Relaxed structures from a DFT study of these cases, among others:
- the reaction AlCl* + F* + HCl(g) → AlCl2* + HF(g) at a top Al atom (originally bonded to 5 F) on α-AlF3(01-12) at its fivefold site
- the reaction AlCl2* + F* → Al vacancy + AlFCl2(g) at a top Al atom (originally bonded to 5 F) on α-AlF3(01-12) at its fivefold site
- the etch reaction AlF3(s) + 2 HCl(g) → AlFCl2(g) + 2 HF(g) of bulk AlF3 (R-3c)
- gaseous AlFCl2
- the reaction AlCl* + F* + SiCl4(g) → AlCl2* + SiFCl3(g) at a top Al atom (originally bonded to 5 F) on α-AlF3(01-12) at its fivefold site
- the reaction Al* + 3 F* + 2 SiCl4(g) → Al vacancy + AlFCl2(g) + 2 SiFCl3(g) at a top Al atom (originally bonded to 5 F) on α-AlF3(01-12) at its fivefold site
- a top Al atom (originally bonded to 5 F) carrying 1 Cl (the surface has 1 F fewer) on α-AlF3(01-12) at its fivefold site
- a top Al atom (originally bonded to 5 F) carrying 2 Cl (the surface has 2 F fewer) on α-AlF3(01-12) at its fivefold site

They can include metastable forms and reference structures, such as a clean host or a free molecule. Learned potentials proposed many of the starting structures, and made any amorphous part.

A slab (Al48Cl2F142), relaxed in r2SCAN+rVV10 with the first 56 atoms held:
192
Lattice="13.872 0 0 0.5614 13.8607 0 0 0 30" pbc="T T F"
F 6.68 0.451 6
F 13.616 0.451 6.001
F 3.353 3.916 6
F 10.285 3.914 6.001
F 6.958 7.379 6.001
F 13.898 7.383 6
F 3.633 10.847 6
F 10.57 10.849 6
F 1.965 0.369 7.363
F 8.901 0.369 7.363
F 3.991 1.794 7.396
F 10.927 1.794 7.397
F 5.574 3.834 7.363
F 12.509 3.834 7.362
F 0.663 5.26 7.395
F 7.6 5.259 7.396
F 2.246 7.3 7.363
F 9.181 7.299 7.362
F 4.272 8.725 7.396
F 11.207 8.725 7.395
F 5.854 10.765 7.363
F 12.791 10.765 7.363
F 0.944 12.19 7.396
F 7.88 12.19 7.396
Al 0.153 0.141 7.579
Al 7.089 0.141 7.579
Al 3.762 3.606 7.579
Al 10.697 3.606 7.58
Al 0.434 7.072 7.579
Al 7.37 7.071 7.579
Al 4.042 10.536 7.579
Al 10.978 10.537 7.579
Al 3.605 0.18 7.966
Al 10.541 0.18 7.967
Al 0.277 3.646 7.966
Al 7.214 3.645 7.967
Al 3.886 7.111 7.966
Al 10.822 7.111 7.965
Al 0.559 10.576 7.966
Al 7.494 10.576 7.966
F 6.93 1.913 8.076
F 13.866 1.913 8.076
F 2.002 3.298 8.083
F 8.938 3.297 8.086
F 3.603 5.378 8.076
F 10.539 5.378 8.075
F 5.611 6.763 8.085
F 12.546 6.763 8.082
F 7.211 8.843 8.075
F 14.147 8.843 8.077
F 2.283 10.227 8.084
F 9.219 10.228 8.083
F 3.883 12.308 8.076
F 10.819 12.308 8.077
F 5.891 13.693 8.084
F 12.827 13.693 8.084
F 4.152 3.34 9.42
F 0.815 6.801 9.421
F 7.744 6.81 9.429
F 4.422 10.272 9.425
F 11.357 10.272 9.418
F 1.1 13.719 9.411
F 8.027 13.742 9.426
F 11.044 3.369 9.462
F 3.298 0.603 9.617
F 10.226 0.597 9.615
F 6.924 4.062 9.628
F 13.823 4.088 9.598
F 3.574 7.533 9.617
F 10.51 7.507 9.62
F 7.178 10.998 9.615
F 14.115 10.993 9.615
F 0.685 2.004 10.839
F 2.133 4.066 10.804
F 5.459 0.605 10.889
F 12.397 0.586 10.867
F 7.608 2.023 10.913
F 4.277 5.482 10.898
F 5.734 7.533 10.883
F 12.676 7.519 10.866
F 0.942 8.935 10.886
F 7.879 8.951 10.893
F 2.41 10.986 10.874
F 9.342 11.005 10.869
F 4.561 12.416 10.891
F 11.501 12.411 10.878
F 9.066 4.074 10.953
F 11.209 5.47 10.99
Al 0.277 0.268 11.117
Al 7.214 0.28 11.144
Al 3.873 3.745 11.135
Al 0.55 7.195 11.136
Al 7.486 7.21 11.148
Al 4.162 10.675 11.141
Al 11.094 10.679 11.133
Al 10.812 3.729 11.231
Al 0.425 3.734 11.302
Al 0.694 10.666 11.346
Al 3.747 0.285 11.358
Al 10.682 0.275 11.352
Al 7.352 3.752 11.386
Al 4.023 7.213 11.354
Al 10.957 7.218 11.356
Al 7.632 10.681 11.351
F 3.486 2.049 11.613
F 10.421 2.018 11.621
F 5.588 3.425 11.614
F 12.555 3.369 11.564
F 7.09 5.516 11.627
F 14.052 5.492 11.61
F 2.27 6.884 11.61
F 9.2 6.9 11.622
F 3.774 8.976 11.619
F 10.698 8.988 11.586
F 12.811 10.349 11.609
F 5.878 10.354 11.615
F 7.376 12.442 11.612
F 14.324 12.43 11.604
F 2.555 13.812 11.608
F 9.489 13.801 11.613
F 13.849 0.738 12.841
F 6.916 0.738 12.879
F 3.471 4.202 12.871
F 14.115 7.632 12.886
F 7.163 7.669 12.89
F 3.851 11.148 12.875
F 10.785 11.153 12.867
F 0.947 3.47 12.994
F 10.501 4.077 13.01
F 4.127 0.042 13.088
F 11.064 0.015 13.078
F 7.743 3.513 13.127
F 4.409 6.935 13.076
F 11.378 7.042 13.06
F 1.087 10.371 13.058
F 8.029 10.415 13.07
F 12.772 4.222 13.903
F 5.619 4.136 14.194
F 1.254 12.514 14.31
F 11.374 2.133 14.417
F 2.384 7.555 14.377
F 9.313 7.575 14.386
F 4.54 9.081 14.4
F 11.475 9.126 14.418
F 6.013 11.035 14.4
F 12.951 11.052 14.399
F 8.175 12.563 14.399
Al 0.392 0.376 14.477
Al 7.317 0.434 14.531
F 2.127 0.604 14.467
F 9.061 0.693 14.495
F 4.174 2.179 14.495
Al 3.899 3.91 14.525
F 7.812 5.624 14.52
Al 0.646 7.386 14.546
Al 7.574 7.372 14.543
Al 4.271 10.817 14.521
Al 11.201 10.857 14.519
F 0.9 5.623 14.623
Al 0.457 3.847 14.749
Al 11.186 3.905 14.683
Al 10.866 0.432 14.924
Al 7.289 3.901 14.933
Al 4.145 7.345 14.908
Al 11.088 7.392 14.893
Al 0.846 10.814 14.888
Al 7.778 10.82 14.908
Al 3.891 0.391 14.951
F 0.266 2.061 14.98
F 10.902 5.622 14.997
F 12.672 0.045 15.089
F 5.683 0.079 15.092
F 7.053 2.081 15.083
F 5.936 7.072 15.12
F 12.899 7.126 15.131
F 0.558 9.028 15.147
F 7.47 9.019 15.143
F 2.644 10.495 15.091
F 9.574 10.524 15.1
F 4.15 12.452 15.144
F 11.08 12.49 15.123
F 2.236 3.636 15.177
F 3.826 5.541 15.151
Cl 9.369 3.513 15.927
F 6.618 4.269 16.422
F 3.614 0.781 16.541
F 10.646 0.776 16.53
F 3.796 7.772 16.476
F 10.752 7.785 16.474
F 0.565 11.293 16.454
F 7.47 11.257 16.481
Cl 12.962 4.032 16.551

A slab (Al48Cl2F142), relaxed in r2SCAN+rVV10 with the first 56 atoms held:
192
Lattice="13.872 0 0 0.5614 13.8607 0 0 0 30" pbc="T T F"
F 6.68 0.451 6
F 13.616 0.451 6.001
F 3.353 3.916 6
F 10.285 3.914 6.001
F 6.958 7.379 6.001
F 13.898 7.383 6
F 3.633 10.847 6
F 10.57 10.849 6
F 1.965 0.369 7.363
F 8.901 0.369 7.363
F 3.991 1.794 7.396
F 10.927 1.794 7.397
F 5.574 3.834 7.363
F 12.509 3.834 7.362
F 0.663 5.26 7.395
F 7.6 5.259 7.396
F 2.246 7.3 7.363
F 9.181 7.299 7.362
F 4.272 8.725 7.396
F 11.207 8.725 7.395
F 5.854 10.765 7.363
F 12.791 10.765 7.363
F 0.944 12.19 7.396
F 7.88 12.19 7.396
Al 0.153 0.141 7.579
Al 7.089 0.141 7.579
Al 3.762 3.606 7.579
Al 10.697 3.606 7.58
Al 0.434 7.072 7.579
Al 7.37 7.071 7.579
Al 4.042 10.536 7.579
Al 10.978 10.537 7.579
Al 3.605 0.18 7.966
Al 10.541 0.18 7.967
Al 0.277 3.646 7.966
Al 7.214 3.645 7.967
Al 3.886 7.111 7.966
Al 10.822 7.111 7.965
Al 0.559 10.576 7.966
Al 7.494 10.576 7.966
F 6.93 1.913 8.076
F 13.866 1.913 8.076
F 2.002 3.298 8.083
F 8.938 3.297 8.086
F 3.603 5.378 8.076
F 10.539 5.378 8.075
F 5.611 6.763 8.085
F 12.546 6.763 8.082
F 7.211 8.843 8.075
F 14.147 8.843 8.077
F 2.283 10.227 8.084
F 9.219 10.228 8.083
F 3.883 12.308 8.076
F 10.819 12.308 8.077
F 5.891 13.693 8.084
F 12.827 13.693 8.084
F 4.128 3.359 9.435
F 0.809 6.806 9.425
F 7.745 6.812 9.43
F 4.42 10.271 9.422
F 11.355 10.274 9.422
F 1.096 13.722 9.414
F 8.038 13.726 9.414
F 11.053 3.37 9.466
F 3.289 0.602 9.612
F 10.231 0.599 9.619
F 6.937 4.082 9.613
F 13.833 4.083 9.605
F 3.575 7.52 9.62
F 10.509 7.508 9.622
F 7.175 10.988 9.616
F 14.111 10.992 9.616
F 0.69 2.008 10.849
F 2.136 4.078 10.835
F 5.465 0.596 10.86
F 12.397 0.59 10.878
F 7.637 2.011 10.875
F 9.08 4.075 10.942
F 5.734 7.532 10.884
F 12.668 7.522 10.877
F 0.933 8.939 10.901
F 7.869 8.941 10.914
F 2.402 10.992 10.871
F 9.338 10.996 10.871
F 4.561 12.415 10.873
F 11.499 12.415 10.888
F 4.284 5.479 10.951
F 11.212 5.474 10.995
Al 0.281 0.273 11.122
Al 7.217 0.274 11.121
Al 0.545 7.196 11.143
Al 4.155 10.68 11.135
Al 11.091 10.68 11.136
Al 3.871 3.739 11.188
Al 10.822 3.733 11.238
Al 7.479 7.198 11.15
Al 3.75 0.283 11.343
Al 0.435 3.738 11.318
Al 7.358 3.738 11.345
Al 10.683 0.281 11.358
Al 4.019 7.215 11.359
Al 10.951 7.218 11.36
Al 0.69 10.673 11.35
Al 7.625 10.676 11.351
F 5.607 3.354 11.528
F 3.477 2.03 11.609
F 10.424 2.025 11.631
F 12.562 3.374 11.58
F 7.099 5.5 11.614
F 14.045 5.496 11.617
F 2.263 6.892 11.615
F 9.195 6.899 11.624
F 3.764 8.986 11.605
F 10.697 8.988 11.596
F 5.87 10.358 11.619
F 12.806 10.355 11.617
F 7.378 12.438 11.604
F 14.319 12.437 11.611
F 2.556 13.802 11.608
F 9.491 13.799 11.612
F 6.915 0.736 12.848
F 13.849 0.753 12.848
F 3.49 4.142 12.932
F 7.149 7.62 12.912
F 14.086 7.627 12.894
F 3.839 11.171 12.867
F 10.775 11.161 12.871
F 0.957 3.48 13.012
F 10.522 4.093 13.03
F 4.16 0.025 13.063
F 11.052 0.038 13.097
F 7.801 3.498 13.078
F 4.416 7.003 13.078
F 11.343 7.026 13.076
F 1.08 10.388 13.069
F 8.02 10.4 13.069
F 5.694 4.369 13.74
F 12.799 4.21 13.949
F 2.355 7.598 14.324
F 1.243 12.536 14.336
F 8.187 12.551 14.344
F 2.151 0.628 14.408
F 4.299 2.189 14.394
F 9.265 7.493 14.415
F 4.512 9.133 14.404
F 11.436 9.121 14.407
F 12.939 11.043 14.403
F 6.005 11.059 14.396
Al 0.411 0.402 14.48
Al 7.311 0.411 14.495
F 9.043 0.692 14.527
F 11.307 2.16 14.478
Al 4.256 10.868 14.517
Al 11.191 10.858 14.52
Al 4.131 3.948 14.62
Al 0.628 7.398 14.552
Al 7.522 7.388 14.579
Al 11.194 3.92 14.71
F 0.91 5.643 14.685
F 7.645 5.618 14.737
Al 0.542 3.854 14.776
Al 7.1 3.871 14.763
Al 3.916 0.443 14.9
Al 10.859 0.434 14.948
Al 4.095 7.403 14.893
Al 11.064 7.388 14.901
Al 0.836 10.827 14.9
Al 7.771 10.836 14.896
F 0.317 2.073 15.02
F 6.994 2.078 14.978
F 5.701 0.05 15.089
F 12.674 0.092 15.09
F 3.85 5.618 15.097
F 10.886 5.612 15.054
F 12.875 7.135 15.132
F 2.633 10.539 15.103
F 9.566 10.539 15.107
F 4.146 12.499 15.138
F 11.086 12.493 15.132
F 2.335 3.658 15.194
F 5.886 7.176 15.18
F 0.546 9.038 15.163
F 7.481 9.041 15.153
Cl 9.157 3.564 15.898
F 5.632 3.895 15.905
F 3.634 0.874 16.48
F 3.697 7.821 16.457
F 10.723 7.805 16.475
F 0.535 11.299 16.465
F 7.467 11.299 16.463
F 10.629 0.777 16.554
Cl 12.941 4.01 16.571
